Relaxed structures from a DFT study of Sc on Mo's site at the stacking fault on (110) in MoSi2 (I4/mmm)

They can include metastable forms and reference structures, such as a clean host or a free molecule. Learned potentials proposed many of the starting structures, and made any amorphous part.

A guest at one site (Mo43ScSi88), relaxed in r2SCAN:
132
Lattice="9.035 0 0 4.4965 7.8366 0 -2.2587 0 24.8242" pbc="T T T"
Si 1.115 0.646 1.176
Si 5.632 0.646 1.176
Mo 3.383 1.959 1.173
Mo 7.9 1.959 1.172
Si 5.651 3.272 1.176
Si 10.168 3.272 1.176
Si 3.363 4.564 1.176
Si 7.88 4.564 1.176
Mo 5.631 5.878 1.172
Mo 10.148 5.878 1.172
Si 7.899 7.191 1.176
Si 12.417 7.191 1.176
Mo 0 0 3.434
Si 2.269 1.314 3.442
Si 6.785 1.314 3.44
Si 4.497 2.604 3.442
Si 9.015 2.604 3.44
Mo 2.247 3.92 3.436
Mo 6.766 3.918 3.434
Si 4.517 5.232 3.438
Si 9.034 5.231 3.438
Si 6.745 6.523 3.439
Si 11.263 6.524 3.439
Mo 9.015 7.835 3.436
Si 1.114 0.645 5.708
Si 5.629 0.646 5.707
Mo 3.383 1.959 5.698
Mo 7.9 1.959 5.695
Si 5.652 3.273 5.708
Si 10.172 3.272 5.707
Si 3.364 4.562 5.698
Si 7.882 4.564 5.702
Mo 5.631 5.877 5.696
Mo 10.149 5.877 5.703
Si 7.898 7.193 5.698
Si 12.415 7.19 5.702
Mo 6.781 3.932 7.948
Mo 4.482 7.822 7.948
Mo 4.525 0.009 7.977
Si 2.244 1.3 7.972
Si 6.795 1.314 7.96
Si 4.522 2.617 7.971
Si 9.006 2.604 7.961
Mo 2.241 3.908 7.977
Si 4.518 5.227 7.961
Si 9.032 5.228 7.965
Si 6.744 6.527 7.961
Si 11.266 6.526 7.965
Si 1.154 0.618 10.21
Si 5.718 0.599 10.21
Mo 7.9 1.959 10.224
Si 1.047 3.319 10.21
Si 5.612 3.3 10.209
Si 3.406 4.559 10.225
Si 7.891 4.581 10.212
Mo 5.631 5.877 10.217
Mo 10.149 5.877 10.214
Si 3.371 7.174 10.212
Si 7.857 7.196 10.225
Sc 3.383 1.959 10.253
Si 3.409 0.594 12.439
Si 7.928 0.635 12.422
Mo 1.13 1.959 12.415
Mo 5.637 1.959 12.415
Si 3.357 3.324 12.439
Si 7.873 3.284 12.421
Si 5.655 4.561 12.433
Si 10.162 4.575 12.44
Si 5.607 7.194 12.432
Si 10.136 7.18 12.44
Mo 7.894 5.849 12.46
Mo 3.368 5.905 12.46
Mo 2.256 0.006 14.671
Mo 6.779 0.004 14.685
Si 0.004 1.318 14.678
Si 4.536 1.31 14.673
Si 2.23 2.609 14.673
Si 6.762 2.601 14.678
Mo 4.51 3.914 14.671
Mo 9.022 3.915 14.684
Si 2.259 5.232 14.688
Si 6.776 5.226 14.686
Si 4.486 6.53 14.686
Si 9.003 6.524 14.688
Si -1.145 0.645 16.944
Si 3.371 0.645 16.942
Mo 1.126 1.957 16.942
Mo 5.64 1.962 16.942
Si 3.394 3.273 16.941
Si 7.911 3.274 16.944
Si 1.103 4.562 16.947
Si 5.62 4.563 16.948
Mo 3.374 5.876 16.945
Mo 7.888 5.88 16.945
Si 5.642 7.192 16.948
Si 10.159 7.193 16.947
Mo 2.259 0 19.209
Mo 6.777 0 19.207
Si 0.011 1.314 19.207
Si 4.527 1.314 19.207
Si 2.239 2.604 19.208
Si 6.755 2.604 19.207
Mo 4.506 3.918 19.209
Mo 9.024 3.919 19.207
Si 2.258 5.232 19.209
Si 6.775 5.232 19.21
Si 4.487 6.523 19.21
Si 9.004 6.523 19.209
Si -1.144 0.646 21.472
Si 3.374 0.646 21.472
Mo 1.124 1.959 21.47
Mo 5.642 1.959 21.471
Si 3.392 3.273 21.472
Si 7.91 3.273 21.472
Si 1.104 4.564 21.472
Si 5.621 4.564 21.472
Mo 3.372 5.878 21.471
Mo 7.89 5.877 21.471
Si 5.641 7.191 21.472
Si 10.158 7.191 21.472
Mo 2.259 0 23.733
Mo 6.776 0 23.734
Si 0.01 1.314 23.736
Si 4.527 1.314 23.736
Si 2.238 2.605 23.736
Si 6.756 2.605 23.736
Mo 4.507 3.918 23.734
Mo 9.024 3.918 23.733
Si 2.257 5.232 23.736
Si 6.775 5.232 23.736
Si 4.487 6.523 23.736
Si 9.004 6.523 23.736

A guest at one site (Mo43ScSi88), relaxed in r2SCAN:
132
Lattice="9.035 0 0 4.4965 7.8366 0 -2.2587 0 24.8242" pbc="T T T"
Si 1.116 0.646 1.168
Si 5.632 0.645 1.171
Mo 3.384 1.96 1.167
Mo 7.899 1.961 1.17
Si 5.651 3.272 1.171
Si 10.169 3.273 1.171
Si 3.363 4.564 1.171
Si 7.881 4.564 1.171
Mo 5.632 5.875 1.17
Mo 10.148 5.877 1.167
Si 7.899 7.191 1.171
Si 12.416 7.19 1.168
Mo 0 0 3.42
Mo 4.518 0 3.427
Si 2.27 1.314 3.435
Si 6.784 1.31 3.434
Si 4.498 2.605 3.437
Si 9.018 2.605 3.432
Mo 2.248 3.918 3.428
Mo 6.766 3.918 3.443
Si 4.513 5.231 3.432
Si 9.034 5.231 3.436
Si 6.748 6.525 3.434
Si 11.262 6.522 3.436
Si 5.627 0.645 5.699
Si 1.129 0.656 5.666
Mo 3.391 1.965 5.688
Mo 7.9 1.956 5.697
Si 5.644 3.27 5.704
Si 10.171 3.274 5.699
Si 3.361 4.561 5.699
Si 7.887 4.566 5.704
Mo 5.631 5.879 5.697
Mo 10.14 5.871 5.688
Si 7.905 7.191 5.699
Si 12.403 7.18 5.666
Sc 0 -0.001 8.004
Mo 4.517 0 7.979
Si 2.262 1.311 7.964
Si 6.748 1.323 7.963
Si 4.484 2.605 7.968
Si 9.026 2.633 7.965
Mo 2.248 3.918 7.975
Mo 6.766 3.918 7.982
Si 4.506 5.203 7.964
Si 9.048 5.231 7.967
Si 6.784 6.513 7.962
Si 11.27 6.525 7.964
Si 5.655 0.652 10.222
Mo 3.395 1.965 10.243
Mo 7.908 1.961 10.229
Si 1.106 3.275 10.22
Si 5.609 3.274 10.215
Si 3.39 4.563 10.221
Si 7.923 4.563 10.215
Mo 5.623 5.877 10.229
Mo 10.137 5.873 10.243
Si 7.876 7.185 10.222
Si 1.168 0.659 10.253
Si 3.328 7.178 10.253
Si 3.408 0.641 12.437
Si 7.915 0.65 12.438
Mo 1.12 1.963 12.439
Mo 5.642 1.959 12.446
Si 3.362 3.277 12.438
Si 7.872 3.279 12.433
Si 5.659 4.558 12.433
Si 10.169 4.56 12.438
Mo 3.376 5.874 12.44
Mo 7.888 5.877 12.445
Si 5.616 7.187 12.437
Si 10.122 7.197 12.437
Mo 2.259 0.001 14.678
Mo 6.776 -0.001 14.678
Si 0.013 1.31 14.685
Si 4.529 1.312 14.685
Si 2.237 2.606 14.685
Si 6.753 2.607 14.685
Mo 4.506 3.921 14.675
Mo 9.025 3.917 14.676
Si 2.258 5.231 14.686
Si 6.778 5.23 14.685
Si 4.483 6.527 14.685
Si 9.002 6.525 14.685
Si -1.146 0.645 16.947
Si 3.371 0.645 16.947
Mo 1.124 1.96 16.944
Mo 5.641 1.96 16.942
Si 3.394 3.274 16.947
Si 7.912 3.274 16.946
Si 1.102 4.563 16.947
Si 5.619 4.563 16.946
Mo 3.372 5.877 16.943
Mo 7.89 5.877 16.943
Si 5.642 7.193 16.947
Si 10.16 7.192 16.947
Mo 2.259 0 19.206
Mo 6.776 0 19.205
Si 0.01 1.314 19.208
Si 4.528 1.314 19.209
Si 2.238 2.604 19.208
Si 6.755 2.604 19.209
Mo 4.507 3.918 19.205
Mo 9.024 3.919 19.206
Si 2.259 5.233 19.209
Si 6.776 5.232 19.208
Si 4.486 6.523 19.209
Si 9.004 6.523 19.208
Si -1.144 0.646 21.47
Si 3.373 0.646 21.47
Mo 1.124 1.959 21.468
Mo 5.642 1.959 21.467
Si 3.393 3.273 21.471
Si 7.91 3.273 21.47
Si 1.104 4.564 21.47
Si 5.621 4.564 21.471
Mo 3.372 5.878 21.467
Mo 7.89 5.877 21.468
Si 5.641 7.191 21.47
Si 10.158 7.191 21.47
Mo 2.259 0 23.73
Mo 6.776 0 23.73
Si 0.01 1.314 23.732
Si 4.527 1.314 23.733
Si 2.239 2.605 23.733
Si 6.756 2.605 23.733
Mo 4.507 3.918 23.73
Mo 9.024 3.918 23.73
Si 2.258 5.232 23.733
Si 6.775 5.232 23.733
Si 4.487 6.523 23.733
Si 9.004 6.523 23.732

A guest at one site (Mo43ScSi88), relaxed in r2SCAN:
132
Lattice="9.035 0 0 4.4965 7.8366 0 -2.2587 0 24.8242" pbc="T T T"
Si 1.115 0.645 1.171
Si 5.633 0.648 1.168
Mo 3.383 1.959 1.154
Mo 7.9 1.959 1.161
Si 5.651 3.273 1.171
Si 10.167 3.27 1.168
Si 3.366 4.563 1.168
Si 7.882 4.564 1.171
Mo 5.631 5.877 1.161
Mo 10.149 5.877 1.177
Si 7.896 7.191 1.168
Si 12.416 7.19 1.171
Si 2.252 1.303 3.404
Si 6.788 1.315 3.434
Si 4.514 2.614 3.404
Si 9.013 2.603 3.434
Mo 2.246 3.922 3.433
Mo 6.774 3.923 3.421
Si 4.52 5.233 3.434
Si 9.027 5.228 3.442
Si 6.743 6.521 3.434
Si 11.27 6.527 3.441
Mo 4.489 7.832 3.421
Mo 9.016 7.833 3.433
Si 1.119 0.648 5.705
Si 5.669 0.623 5.702
Sc 3.383 1.959 5.707
Mo 7.9 1.959 5.708
Si 5.647 3.27 5.705
Si 10.132 3.295 5.703
Si 3.362 4.608 5.703
Si 7.869 4.558 5.705
Mo 5.631 5.877 5.709
Mo 10.148 5.877 5.711
Si 7.9 7.147 5.703
Si 12.428 7.197 5.705
Si 2.257 1.301 7.999
Si 6.791 1.311 7.973
Si 4.509 2.617 8
Si 9.01 2.606 7.973
Mo 2.248 3.919 7.993
Mo 6.776 3.925 8
Si 4.521 5.231 7.973
Si 9.028 5.228 7.965
Si 6.741 6.523 7.973
Si 11.269 6.526 7.965
Mo 4.486 7.83 8
Mo 9.014 7.836 7.993
Si 1.144 0.647 10.22
Si 5.668 0.648 10.222
Mo 3.383 1.959 10.244
Mo 7.901 1.959 10.234
Si 1.098 3.27 10.222
Si 5.621 3.271 10.22
Si 3.4 4.565 10.223
Si 7.911 4.566 10.221
Mo 5.632 5.878 10.238
Mo 10.148 5.878 10.217
Si 3.351 7.189 10.221
Si 7.862 7.19 10.223
Si 3.405 0.645 12.437
Si 7.921 0.646 12.436
Mo 1.124 1.961 12.438
Mo 5.642 1.958 12.438
Si 3.361 3.273 12.437
Si 7.879 3.273 12.435
Si 5.652 4.562 12.437
Si 10.169 4.566 12.433
Mo 3.369 5.879 12.436
Mo 7.893 5.876 12.436
Si 5.609 7.193 12.437
Si 10.128 7.189 12.433
Mo 2.258 0 14.674
Mo 6.777 0 14.675
Si 0.012 1.313 14.684
Si 4.53 1.312 14.683
Si 2.235 2.607 14.683
Si 6.754 2.607 14.684
Mo 4.507 3.919 14.675
Mo 9.024 3.919 14.675
Si 2.26 5.23 14.683
Si 6.778 5.23 14.684
Si 4.484 6.525 14.684
Si 9.002 6.525 14.684
Si -1.147 0.644 16.944
Si 3.371 0.644 16.945
Mo 1.124 1.959 16.939
Mo 5.641 1.959 16.94
Si 3.394 3.274 16.945
Si 7.912 3.274 16.945
Si 1.102 4.563 16.945
Si 5.619 4.563 16.944
Mo 3.372 5.877 16.94
Mo 7.89 5.878 16.939
Si 5.643 7.193 16.945
Si 10.16 7.192 16.944
Mo 2.259 0 19.202
Mo 6.776 0 19.203
Si 0.01 1.314 19.206
Si 4.528 1.314 19.206
Si 2.238 2.604 19.206
Si 6.755 2.605 19.206
Mo 4.507 3.918 19.204
Mo 9.025 3.918 19.202
Si 2.259 5.232 19.206
Si 6.776 5.233 19.207
Si 4.486 6.523 19.206
Si 9.003 6.523 19.207
Si -1.144 0.646 21.468
Si 3.373 0.645 21.468
Mo 1.124 1.959 21.465
Mo 5.642 1.959 21.465
Si 3.393 3.273 21.468
Si 7.91 3.273 21.468
Si 1.104 4.564 21.468
Si 5.622 4.564 21.469
Mo 3.372 5.877 21.465
Mo 7.89 5.878 21.465
Si 5.641 7.191 21.468
Si 10.158 7.191 21.469
Mo 6.775 -0.001 23.726
Si 0.009 1.313 23.728
Si 4.527 1.314 23.731
Si 2.24 2.605 23.728
Si 6.756 2.604 23.73
Mo 4.508 3.919 23.726
Mo 9.023 3.92 23.728
Si 2.258 5.231 23.73
Si 6.775 5.232 23.731
Si 4.487 6.523 23.73
Si 9.005 6.523 23.731
Mo 6.756 7.835 23.728

A guest at one site (Mo43ScSi88), relaxed in r2SCAN:
132
Lattice="9.035 0 0 4.4965 7.8366 0 -2.2587 0 24.8242" pbc="T T T"
Si 1.118 0.647 1.176
Si 5.669 0.623 1.175
Sc 3.383 1.959 1.176
Mo 7.9 1.959 1.176
Si 5.648 3.271 1.176
Si 10.132 3.295 1.175
Si 3.362 4.607 1.176
Si 7.873 4.559 1.176
Mo 5.631 5.877 1.176
Mo 10.149 5.877 1.177
Si 7.901 7.147 1.175
Si 12.424 7.195 1.176
Si 6.789 1.314 3.446
Si 9.013 2.603 3.446
Si 4.519 5.233 3.446
Si 9.029 5.228 3.438
Si 6.744 6.521 3.447
Si 11.269 6.526 3.438
Si 2.254 1.305 3.48
Si 4.512 2.613 3.481
Mo 2.247 3.921 3.454
Mo 6.773 3.922 3.462
Mo 4.49 7.832 3.462
Mo 9.016 7.833 3.453
Si 1.112 0.644 5.709
Si 5.631 0.647 5.711
Mo 3.383 1.959 5.733
Mo 7.901 1.959 5.723
Si 5.654 3.274 5.709
Si 10.17 3.27 5.711
Si 3.364 4.562 5.711
Si 7.88 4.563 5.709
Mo 5.631 5.877 5.724
Mo 10.149 5.877 5.708
Si 7.898 7.193 5.711
Si 12.418 7.192 5.709
Si 2.27 1.311 7.975
Si 6.788 1.312 7.972
Si 4.496 2.607 7.975
Si 9.013 2.606 7.972
Mo 2.247 3.92 7.985
Mo 6.767 3.918 7.987
Si 4.52 5.229 7.972
Si 9.037 5.23 7.971
Si 6.743 6.525 7.972
Si 11.261 6.525 7.971
Mo 4.495 7.836 7.987
Mo 9.015 7.834 7.985
Si 1.145 0.647 10.22
Si 5.662 0.647 10.22
Mo 3.383 1.959 10.224
Mo 7.9 1.959 10.224
Si 1.103 3.272 10.219
Si 5.621 3.271 10.22
Si 3.393 4.565 10.22
Si 7.912 4.565 10.219
Mo 5.631 5.877 10.224
Mo 10.149 5.877 10.224
Si 3.351 7.189 10.219
Si 7.869 7.19 10.219
Si 3.403 0.647 12.433
Si 7.921 0.647 12.432
Mo 1.124 1.959 12.43
Mo 5.641 1.959 12.431
Si 3.362 3.271 12.432
Si 7.88 3.272 12.432
Si 5.652 4.565 12.433
Si 10.169 4.565 12.433
Mo 3.372 5.877 12.431
Mo 7.889 5.878 12.43
Si 5.611 7.19 12.433
Si 10.127 7.19 12.432
Mo 2.259 0.001 14.668
Mo 6.776 0 14.668
Si 0.012 1.312 14.68
Si 4.529 1.312 14.68
Si 2.235 2.607 14.68
Si 6.753 2.607 14.68
Mo 4.507 3.919 14.668
Mo 9.024 3.919 14.667
Si 2.26 5.23 14.68
Si 6.778 5.23 14.68
Si 4.484 6.525 14.68
Si 9.001 6.525 14.68
Si -1.147 0.644 16.94
Si 3.371 0.644 16.941
Mo 1.124 1.959 16.933
Mo 5.641 1.959 16.933
Si 3.395 3.274 16.94
Si 7.912 3.275 16.94
Si 1.101 4.563 16.941
Si 5.619 4.563 16.941
Mo 3.372 5.878 16.933
Mo 7.89 5.878 16.933
Si 5.643 7.193 16.941
Si 10.16 7.192 16.941
Mo 6.775 0 19.196
Si 0.009 1.314 19.198
Si 4.527 1.315 19.201
Si 2.239 2.605 19.198
Si 6.755 2.604 19.202
Mo 4.508 3.919 19.195
Mo 9.023 3.92 19.198
Si 2.259 5.232 19.201
Si 6.776 5.233 19.203
Si 4.486 6.523 19.202
Si 9.003 6.523 19.203
Mo 6.756 7.835 19.198
Mo 1.124 1.959 21.446
Si -1.145 0.646 21.465
Si 3.374 0.649 21.463
Mo 5.642 1.959 21.455
Si 3.393 3.273 21.465
Si 7.909 3.27 21.463
Si 1.107 4.563 21.463
Si 5.623 4.565 21.466
Mo 3.372 5.878 21.455
Mo 7.89 5.878 21.471
Si 5.637 7.192 21.463
Si 10.157 7.191 21.466
Si -0.006 1.305 23.693
Si 4.529 1.314 23.729
Si 2.254 2.613 23.694
Si 6.754 2.604 23.729
Mo 4.514 3.922 23.715
Mo 9.023 3.921 23.725
Si 2.259 5.233 23.729
Si 6.769 5.228 23.738
Si 4.485 6.522 23.729
Si 9.011 6.527 23.738
Mo 6.757 7.834 23.725
Mo 11.266 7.833 23.715

A guest at one site (Mo43ScSi88), relaxed in r2SCAN:
132
Lattice="9.035 0 0 4.4965 7.8366 0 -2.2587 0 24.8242" pbc="T T T"
Si 1.113 0.645 1.182
Si 5.647 0.654 1.218
Mo 3.381 1.962 1.188
Mo 7.907 1.963 1.197
Si 5.653 3.274 1.182
Si 10.162 3.269 1.174
Si 3.369 4.567 1.174
Si 7.879 4.563 1.182
Mo 5.624 5.873 1.197
Mo 10.15 5.875 1.188
Si 7.884 7.182 1.218
Si 12.419 7.192 1.182
Si 2.268 1.311 3.448
Si 6.787 1.314 3.446
Si 4.5 2.603 3.448
Si 9.015 2.605 3.446
Mo 2.248 3.918 3.441
Si 4.516 5.232 3.445
Si 9.032 5.233 3.448
Si 6.745 6.522 3.446
Si 11.263 6.525 3.448
Mo 0 0 3.457
Mo 4.518 0 3.467
Mo 6.766 3.918 3.457
Si 1.113 0.644 5.709
Si 5.631 0.645 5.712
Mo 3.382 1.961 5.716
Mo 7.902 1.96 5.718
Si 5.654 3.274 5.709
Si 10.171 3.274 5.708
Si 3.361 4.562 5.708
Si 7.878 4.563 5.709
Mo 5.63 5.877 5.718
Mo 10.15 5.875 5.716
Si 7.901 7.192 5.712
Si 12.419 7.192 5.709
Mo 0 0 7.983
Mo 4.517 0 7.983
Si 2.271 1.312 7.97
Si 6.789 1.311 7.97
Si 4.494 2.607 7.97
Si 9.013 2.607 7.97
Mo 2.248 3.918 7.983
Mo 6.766 3.918 7.983
Si 4.519 5.229 7.969
Si 9.037 5.23 7.97
Si 6.743 6.525 7.971
Si 11.26 6.524 7.97
Si 1.146 0.647 10.217
Si 5.662 0.647 10.218
Mo 3.383 1.959 10.221
Mo 7.9 1.959 10.22
Si 1.104 3.272 10.217
Si 5.62 3.271 10.217
Si 3.393 4.565 10.217
Si 7.911 4.565 10.218
Mo 5.631 5.877 10.22
Mo 10.149 5.877 10.221
Si 3.351 7.189 10.217
Si 7.869 7.19 10.217
Si 3.403 0.647 12.43
Si 7.922 0.647 12.43
Mo 1.124 1.959 12.426
Mo 5.642 1.959 12.428
Si 3.362 3.271 12.43
Si 7.88 3.272 12.43
Si 5.652 4.565 12.43
Si 10.169 4.565 12.431
Mo 3.372 5.878 12.427
Mo 7.889 5.878 12.426
Si 5.611 7.19 12.429
Si 10.127 7.19 12.43
Mo 2.259 0 14.664
Mo 6.776 0 14.664
Si 0.012 1.312 14.677
Si 4.53 1.312 14.677
Si 2.235 2.607 14.677
Si 6.754 2.607 14.678
Mo 4.507 3.919 14.664
Mo 9.025 3.919 14.664
Si 2.26 5.23 14.678
Si 6.778 5.23 14.677
Si 4.484 6.525 14.677
Si 9.001 6.525 14.677
Si -1.146 0.644 16.938
Si 3.372 0.645 16.935
Mo 1.123 1.961 16.931
Mo 5.643 1.96 16.929
Si 3.394 3.274 16.938
Si 7.912 3.274 16.939
Si 1.101 4.562 16.939
Si 5.619 4.563 16.938
Mo 3.371 5.877 16.929
Mo 7.891 5.876 16.931
Si 5.642 7.192 16.935
Si 10.16 7.193 16.938
Mo 2.259 0 19.18
Mo 6.776 0 19.19
Si 0.01 1.311 19.199
Si 4.528 1.314 19.201
Si 2.241 2.603 19.199
Si 6.756 2.605 19.202
Mo 4.507 3.918 19.19
Mo 9.024 3.918 19.206
Si 2.257 5.232 19.202
Si 6.773 5.233 19.199
Si 4.485 6.522 19.201
Si 9.004 6.526 19.199
Si 3.388 0.654 21.429
Mo 5.648 1.963 21.45
Si 5.625 7.182 21.429
Si -1.146 0.645 21.465
Mo 1.123 1.962 21.459
Si 3.394 3.274 21.465
Si 7.904 3.269 21.474
Si 1.11 4.568 21.474
Si 5.62 4.563 21.465
Mo 3.365 5.874 21.45
Mo 7.891 5.875 21.459
Si 10.16 7.192 21.465
Sc 2.259 0 23.736
Mo 6.776 0 23.736
Si -0.027 1.336 23.736
Si 4.524 1.312 23.736
Si 2.237 2.648 23.736
Si 6.749 2.6 23.736
Mo 4.507 3.918 23.736
Mo 9.024 3.918 23.736
Si 2.265 5.236 23.736
Si 6.777 5.188 23.736
Si 4.49 6.525 23.736
Si 9.041 6.5 23.736
